Relaxed crystal structures

Mg2CdTe3 (Cc), relaxed in HSEsol:
{"group": "Cc", "cell": {"a": 7.874, "b": 13.655, "c": 7.88, "beta": 109.12}, "sites": [["Mg", "4a", 0, 0.0831, 0], ["Mg", "4a", 0.0015, 0.2497, 0.5004], ["Cd", "4a", 0.001, 0.4162, 1.001], ["Te", "4a", 0.3738, 0.0847, 0.1238], ["Te", "4a", 0.3748, 0.2518, 0.6273], ["Te", "4a", 0.3784, 0.4166, 0.1268]]}

Mg8Cd3InTe12 (P1), relaxed in HSEsol:
{"group": "P1", "cell": {"a": 9.166, "b": 13.643, "c": 12.95, "alpha": 90.79, "beta": 89.94, "gamma": 89.95}, "sites": [["In", "1a", 0.0071, 0.382, -0.0239], ["In", "1a", 0.7522, 0.9144, 0.2419], ["Cd", "1a", 0.5002, 0.416, 0.4982], ["Cd", "1a", 0.2432, 0.579, 0.2452], ["Cd", "1a", 0.7433, 0.5893, 0.743], ["Cd", "1a", 0.2489, 0.9178, 0.752], ["Cd", "1a", 0.4999, 0.0883, -0.0028], ["Cd", "1a", 0.0036, 0.0835, 0.5036], ["Mg", "1a", 0.0011, 0.0824, 0.0013], ["Mg", "1a", 0.0007, 0.7358, -0.0018], ["Mg", "1a", 0.4987, 0.0754, 0.5041], ["Mg", "1a", 0.4986, 0.7533, 0.4916], ["Mg", "1a", 0.254, 0.245, 0.2568], ["Mg", "1a", 0.2474, 0.9151, 0.2513], ["Mg", "1a", 0.7463, 0.2523, 0.7474], ["Mg", "1a", 0.7505, 0.9178, 0.7531], ["Mg", "1a", 0.2574, 0.2535, 0.7455], ["Mg", "1a", 0.2554, 0.5888, 0.7414], ["Mg", "1a", 0.7443, 0.2465, 0.256], ["Mg", "1a", 0.7568, 0.5776, 0.2444], ["Mg", "1a", 0.5024, 0.4189, 0.0028], ["Mg", "1a", 0.4986, 0.7459, -0.003], ["Mg", "1a", -0.0004, 0.4163, 0.5003], ["Mg", "1a", 0.0027, 0.75, 0.4997], ["Te", "1a", 0.2474, 0.0897, 0.8742], ["Te", "1a", 0.2844, 0.4244, 0.8591], ["Te", "1a", 0.2493, 0.7497, 0.8753], ["Te", "1a", 0.7478, 0.0792, 0.3794], ["Te", "1a", 0.7528, 0.4167, 0.375], ["Te", "1a", 0.7543, 0.747, 0.3718], ["Te", "1a", 0.4993, 0.2533, 0.1289], ["Te", "1a", 0.5022, 0.5857, 0.1273], ["Te", "1a", 0.491, 0.9172, 0.1209], ["Te", "1a", 0.0009, 0.2533, 0.628], ["Te", "1a", 0.0006, 0.5854, 0.623], ["Te", "1a", -0.0024, 0.9157, 0.6269], ["Te", "1a", 0.5031, 0.2461, 0.6194], ["Te", "1a", 0.4985, 0.5908, 0.6138], ["Te", "1a", 0.5026, 0.9128, 0.6282], ["Te", "1a", -0.0009, 0.2283, 0.1488], ["Te", "1a", -0.0011, 0.5681, 0.1159], ["Te", "1a", 0.0095, 0.9095, 0.118], ["Te", "1a", 0.7538, 0.0875, 0.8751], ["Te", "1a", 0.7277, 0.4223, 0.8636], ["Te", "1a", 0.7504, 0.7531, 0.8774], ["Te", "1a", 0.2547, 0.0787, 0.379], ["Te", "1a", 0.2475, 0.4154, 0.3757], ["Te", "1a", 0.247, 0.7498, 0.372]]}

Mg16Cd7Sb2Te23 (P1), relaxed in HSEsol:
{"group": "P1", "cell": {"a": 9.15, "b": 13.681, "c": 12.916, "alpha": 89.79, "beta": 89.95, "gamma": 90.02}, "sites": [["Sb", "1a", 0.0015, 0.42, 0.9967], ["Sb", "1a", 0.743, 0.0889, 0.3747], ["Cd", "1a", 0.7499, 0.9274, 0.2555], ["Cd", "1a", 0.5016, 0.4146, 0.4995], ["Cd", "1a", 0.2583, 0.5861, 0.2576], ["Cd", "1a", 0.7501, 0.589, 0.7445], ["Cd", "1a", 0.2491, 0.9149, 0.7501], ["Cd", "1a", 0.4996, 0.0807, 0.0013], ["Cd", "1a", 0.9865, 0.0832, 0.4924], ["Mg", "1a", -0.0009, 0.0791, -0.0016], ["Mg", "1a", 0.0009, 0.7547, -0.002], ["Mg", "1a", 0.5021, 0.0814, 0.497], ["Mg", "1a", 0.5032, 0.7546, 0.4992], ["Mg", "1a", 0.2553, 0.2475, 0.2538], ["Mg", "1a", 0.2506, 0.9198, 0.2487], ["Mg", "1a", 0.7507, 0.2436, 0.744], ["Mg", "1a", 0.7509, 0.9167, 0.7491], ["Mg", "1a", 0.2511, 0.2444, 0.7461], ["Mg", "1a", 0.251, 0.5877, 0.7444], ["Mg", "1a", 0.7413, 0.2498, 0.2541], ["Mg", "1a", 0.7435, 0.5869, 0.2564], ["Mg", "1a", 0.4994, 0.4178, 0.0056], ["Mg", "1a", 0.4994, 0.7511, -0.001], ["Mg", "1a", -0.002, 0.4149, 0.5011], ["Mg", "1a", -0.0013, 0.753, 0.5002], ["Te", "1a", 0.2482, 0.0832, 0.876], ["Te", "1a", 0.268, 0.4164, 0.8652], ["Te", "1a", 0.2501, 0.746, 0.8765], ["Te", "1a", 0.7524, 0.4189, 0.3741], ["Te", "1a", 0.7513, 0.7517, 0.376], ["Te", "1a", 0.4972, 0.2514, 0.1237], ["Te", "1a", 0.5023, 0.5847, 0.125], ["Te", "1a", 0.4993, 0.913, 0.1248], ["Te", "1a", 0.0025, 0.2505, 0.6267], ["Te", "1a", 0.0025, 0.5833, 0.6222], ["Te", "1a", -0.0006, 0.9166, 0.6263], ["Te", "1a", 0.4994, 0.2475, 0.6255], ["Te", "1a", 0.4987, 0.5854, 0.6211], ["Te", "1a", 0.5011, 0.9168, 0.6274], ["Te", "1a", -0.001, 0.2467, 0.128], ["Te", "1a", -0.0007, 0.5928, 0.1343], ["Te", "1a", 0.0016, 0.916, 0.1248], ["Te", "1a", 0.751, 0.0826, 0.875], ["Te", "1a", 0.7346, 0.4144, 0.8668], ["Te", "1a", 0.7504, 0.7507, 0.8765], ["Te", "1a", 0.2497, 0.0824, 0.3762], ["Te", "1a", 0.2475, 0.4147, 0.3759], ["Te", "1a", 0.2509, 0.7549, 0.378]]}

Bi2Mg16Cd7Te23 (P1), relaxed in HSEsol:
{"group": "P1", "cell": {"a": 9.161, "b": 13.711, "c": 12.936, "alpha": 89.9, "beta": 89.92, "gamma": 89.99}, "sites": [["Bi", "1a", 0.001, 0.4194, 0.9974], ["Bi", "1a", 0.7373, 0.0902, 0.3763], ["Cd", "1a", 0.7501, 0.9258, 0.254], ["Cd", "1a", 0.5016, 0.4143, 0.4992], ["Cd", "1a", 0.2595, 0.586, 0.258], ["Cd", "1a", 0.7495, 0.59, 0.743], ["Cd", "1a", 0.2479, 0.9143, 0.752], ["Cd", "1a", 0.4997, 0.0808, 0.0011], ["Cd", "1a", 0.988, 0.0828, 0.494], ["Mg", "1a", 0.9991, 0.0781, 0.9989], ["Mg", "1a", 0.0007, 0.7545, 0.9978], ["Mg", "1a", 0.4951, 0.0799, 0.5022], ["Mg", "1a", 0.5032, 0.7549, 0.4989], ["Mg", "1a", 0.2575, 0.2464, 0.2549], ["Mg", "1a", 0.2511, 0.9191, 0.2484], ["Mg", "1a", 0.7504, 0.2434, 0.7437], ["Mg", "1a", 0.7513, 0.9167, 0.75], ["Mg", "1a", 0.2503, 0.2449, 0.7472], ["Mg", "1a", 0.2507, 0.5887, 0.7426], ["Mg", "1a", 0.7421, 0.252, 0.2518], ["Mg", "1a", 0.7438, 0.5871, 0.257], ["Mg", "1a", 0.4993, 0.4185, 0.0044], ["Mg", "1a", 0.4993, 0.7505, 0.9988], ["Mg", "1a", 0.9984, 0.4146, 0.5009], ["Mg", "1a", 0.9989, 0.7533, 0.4999], ["Te", "1a", 0.248, 0.0835, 0.8762], ["Te", "1a", 0.2687, 0.4182, 0.8636], ["Te", "1a", 0.25, 0.7452, 0.8767], ["Te", "1a", 0.7526, 0.4194, 0.3741], ["Te", "1a", 0.7514, 0.7517, 0.3763], ["Te", "1a", 0.4971, 0.2523, 0.1224], ["Te", "1a", 0.5031, 0.5847, 0.1251], ["Te", "1a", 0.4988, 0.9129, 0.1236], ["Te", "1a", 0.0028, 0.2512, 0.6273], ["Te", "1a", 0.0021, 0.5836, 0.6211], ["Te", "1a", 0.9997, 0.9161, 0.6272], ["Te", "1a", 0.4981, 0.2483, 0.6264], ["Te", "1a", 0.4985, 0.5857, 0.6198], ["Te", "1a", 0.5002, 0.9151, 0.6299], ["Te", "1a", 0.0013, 0.2426, 0.131], ["Te", "1a", 1.0001, 0.5952, 0.1358], ["Te", "1a", 0.0025, 0.9152, 0.1244], ["Te", "1a", 0.7514, 0.083, 0.8751], ["Te", "1a", 0.7322, 0.4154, 0.864], ["Te", "1a", 0.7504, 0.7504, 0.8765], ["Te", "1a", 0.2493, 0.0814, 0.3765], ["Te", "1a", 0.2479, 0.4146, 0.3756], ["Te", "1a", 0.2513, 0.755, 0.378]]}
